Relaxed structures from a DFT study of Ag at the Σ5 (210)[001] symmetric tilt grain boundary in fcc Rh

They can include metastable forms and reference structures, such as a clean host or a free molecule. Learned potentials proposed many of the starting structures, and made any amorphous part.

A bicrystal and its third vector (AgRh149), relaxed in r2SCAN:
150
Lattice="9.5015 -4.2492 0.0017 0 8.4984 -0.0038 -0.0006 -0.0119 26.2773" pbc="T T T"
Rh 6.649 -1.685 1.147
Rh 0.947 2.563 1.143
Rh 4.747 2.564 1.143
Rh 8.549 2.563 1.142
Rh 2.847 6.812 1.142
Rh 8.549 -3.407 1.792
Rh 2.848 0.842 1.789
Rh 6.649 0.843 1.789
Rh 0.948 5.092 1.786
Rh 4.747 5.092 1.789
Rh 4.748 -0.862 2.7
Rh 8.549 -0.862 2.699
Rh 2.847 3.387 2.697
Rh 6.648 3.387 2.696
Rh 0.947 7.637 2.698
Rh 6.648 -2.583 3.584
Rh 0.947 1.665 3.581
Rh 4.748 1.666 3.58
Rh 8.549 1.667 3.579
Rh 2.848 5.916 3.579
Rh 2.848 -0.016 4.377
Rh 6.649 -0.016 4.377
Rh 0.947 4.232 4.373
Rh 4.747 4.233 4.377
Rh 8.548 4.233 4.377
Rh 2.847 2.529 5.249
Rh 6.648 2.528 5.248
Rh 4.748 -1.721 5.252
Rh 8.549 -1.72 5.251
Rh 0.947 6.778 5.25
Rh 0.947 0.835 6.132
Rh 4.747 0.834 6.128
Rh 8.549 0.834 6.127
Rh 2.847 5.083 6.127
Rh 6.649 5.083 6.128
Rh 2.849 -0.852 6.915
Rh 6.649 -0.85 6.915
Rh 0.947 3.398 6.915
Rh 4.747 3.399 6.911
Rh 8.547 3.398 6.911
Rh 8.552 -2.549 7.801
Rh 2.845 1.701 7.797
Rh 6.645 1.702 7.798
Rh 0.947 5.955 7.788
Rh 4.751 5.952 7.798
Rh 0.947 -0.002 8.669
Rh 4.746 -0.004 8.658
Rh 8.55 0.001 8.662
Rh 6.651 4.245 8.658
Rh 2.847 4.25 8.662
Rh 6.647 -1.688 9.462
Rh 0.948 2.57 9.479
Rh 4.75 2.561 9.458
Rh 8.55 2.565 9.46
Rh 2.847 6.814 9.46
Rh 6.642 0.839 10.345
Rh 0.948 5.116 10.346
Rh 4.755 5.088 10.345
Rh 8.546 -3.409 10.357
Rh 2.851 0.841 10.353
Rh 8.52 -0.87 11.206
Rh 2.878 3.379 11.203
Rh 6.642 3.392 11.249
Rh 4.756 -0.857 11.253
Rh 0.948 7.62 11.26
Rh 6.646 -2.586 11.914
Rh 0.948 1.633 11.908
Rh 4.752 1.664 11.91
Rh 8.511 1.686 11.913
Rh 2.886 5.936 11.913
Rh 2.862 -0.009 13.101
Rh 6.652 -0.024 13.101
Ag 0.95 4.224 13.098
Rh 4.75 4.225 13.097
Rh 8.54 4.24 13.097
Rh 6.649 -2.588 14.291
Rh 0.952 1.631 14.289
Rh 4.757 1.661 14.287
Rh 8.515 1.683 14.284
Rh 2.89 5.932 14.284
Rh 4.759 -0.86 14.95
Rh 6.646 3.389 14.946
Rh 0.952 7.618 14.934
Rh 8.524 -0.873 14.994
Rh 2.881 3.377 14.991
Rh 8.55 -3.412 15.846
Rh 2.855 0.837 15.843
Rh 0.952 5.113 15.848
Rh 6.646 0.835 15.852
Rh 4.759 5.084 15.852
Rh 6.651 -1.69 16.742
Rh 0.952 2.568 16.717
Rh 4.754 2.559 16.738
Rh 8.553 2.563 16.736
Rh 2.852 6.813 16.736
Rh 0.952 -0.003 17.531
Rh 4.75 -0.005 17.542
Rh 8.554 0 17.536
Rh 2.851 4.249 17.535
Rh 6.655 4.244 17.538
Rh 8.556 -2.55 18.402
Rh 2.849 1.699 18.398
Rh 6.649 1.701 18.398
Rh 0.952 5.953 18.405
Rh 4.756 5.95 18.398
Rh 2.853 -0.852 19.289
Rh 6.654 -0.851 19.29
Rh 0.952 3.397 19.282
Rh 4.751 3.398 19.287
Rh 8.552 3.397 19.285
Rh 0.952 0.834 20.064
Rh 4.751 0.833 20.068
Rh 8.554 0.833 20.069
Rh 2.851 5.082 20.069
Rh 6.654 5.082 20.068
Rh 8.553 -1.721 20.948
Rh 2.852 2.528 20.946
Rh 6.652 2.528 20.948
Rh 0.952 6.777 20.946
Rh 4.753 -1.722 20.951
Rh 2.852 -0.017 21.823
Rh 6.653 -0.016 21.823
Rh 0.952 4.231 21.821
Rh 4.752 4.233 21.819
Rh 8.552 4.232 21.819
Rh 6.652 -2.583 22.619
Rh 0.951 1.665 22.615
Rh 4.752 1.666 22.616
Rh 8.553 1.667 22.617
Rh 2.852 5.916 22.617
Rh 4.752 -0.862 23.503
Rh 8.553 -0.862 23.5
Rh 2.851 3.387 23.498
Rh 6.652 3.387 23.499
Rh 0.951 7.637 23.498
Rh 8.552 -3.409 24.412
Rh 2.852 0.84 24.408
Rh 6.653 0.841 24.408
Rh 0.951 5.09 24.407
Rh 4.751 5.09 24.408
Rh 6.653 -1.683 25.054
Rh 0.951 2.566 25.05
Rh 4.752 2.566 25.05
Rh 8.553 2.566 25.051
Rh 2.851 6.815 25.051
Rh 0.949 -0.01 26.233
Rh 4.751 -0.013 26.234
Rh 8.55 -0.013 26.234
Rh 2.849 4.236 26.234
Rh 6.648 4.236 26.234

A bicrystal and its third vector (AgRh59), relaxed in r2SCAN:
60
Lattice="5.7009 -4.2492 -0.0023 1.9003 4.2492 0.0023 0 0.0142 26.3248" pbc="T T T"
Rh 2.85 -1.656 1.142
Rh 6.65 -1.657 1.143
Rh 4.75 -3.385 1.783
Rh 2.851 0.866 1.786
Rh 4.75 -0.837 2.696
Rh 2.851 3.412 2.698
Rh 0.95 1.692 3.577
Rh 4.751 1.691 3.577
Rh 2.852 0.01 4.375
Rh 6.65 0.008 4.376
Rh 4.751 -1.697 5.248
Rh 2.85 2.554 5.25
Rh 0.951 0.862 6.122
Rh 4.75 0.862 6.125
Rh 2.851 -0.822 6.905
Rh 6.653 -0.824 6.909
Rh 4.751 -2.521 7.792
Rh 2.853 1.729 7.801
Rh 0.947 0.03 8.653
Rh 4.755 0.022 8.657
Rh 2.855 -1.664 9.451
Rh 6.649 -1.653 9.474
Rh 2.853 0.865 10.349
Rh 4.755 -3.369 10.354
Rh 4.72 -0.851 11.21
Rh 2.877 3.402 11.188
Rh 0.985 1.682 11.93
Rh 4.72 1.709 11.931
Rh 2.862 0.009 13.121
Ag 6.646 0.004 13.119
Rh 0.985 1.682 14.313
Rh 4.72 1.707 14.313
Rh 4.721 -0.851 15.028
Rh 2.877 3.402 15.055
Rh 4.756 -3.369 15.886
Rh 2.853 0.865 15.896
Rh 2.856 -1.664 16.788
Rh 6.65 -1.653 16.765
Rh 0.947 0.03 17.588
Rh 4.755 0.022 17.584
Rh 4.751 -2.521 18.447
Rh 2.854 1.729 18.443
Rh 2.851 -0.823 19.334
Rh 6.654 -0.824 19.33
Rh 0.952 0.861 20.12
Rh 4.751 0.861 20.117
Rh 4.752 -1.697 20.992
Rh 2.851 2.554 20.994
Rh 2.852 0.01 21.867
Rh 6.65 0.008 21.866
Rh 0.95 1.691 22.665
Rh 4.751 1.691 22.665
Rh 4.751 -0.835 23.544
Rh 2.851 3.414 23.546
Rh 4.751 -3.382 24.455
Rh 2.851 0.869 24.457
Rh 2.85 -1.661 25.099
Rh 6.651 -1.662 25.099
Rh 0.95 0.039 26.287
Rh 4.751 0.043 26.287

A bicrystal and its third vector (AgRh29), relaxed in r2SCAN:
30
Lattice="3.8006 0 -0.0008 -1.9003 4.2492 0.0056 -0.0053 0.0325 26.4195" pbc="T T T"
Rh 0.944 2.617 1.146
Rh 2.845 0.882 1.786
Rh -0.956 3.429 2.699
Rh 0.944 1.713 3.573
Rh 2.845 0.028 4.377
Rh -0.956 2.572 5.253
Rh 0.944 0.885 6.115
Rh 0.944 3.45 6.911
Rh 2.845 1.75 7.801
Rh 0.944 0.051 8.647
Rh 0.944 2.61 9.469
Rh 2.845 0.899 10.364
Rh -0.956 3.41 11.157
Rh 0.944 1.722 11.973
Ag 0.944 4.264 13.169
Rh 0.943 1.72 14.366
Rh -0.957 3.409 15.181
Rh 2.844 0.898 15.974
Rh 0.943 2.609 16.869
Rh 0.943 0.05 17.686
Rh 2.844 1.75 18.538
Rh 0.943 3.448 19.427
Rh 0.943 0.883 20.22
Rh -0.957 2.572 21.087
Rh 2.843 0.027 21.957
Rh 0.943 1.711 22.762
Rh -0.958 3.433 23.641
Rh 2.843 0.889 24.552
Rh 0.943 2.605 25.198
Rh 0.938 0.076 26.384
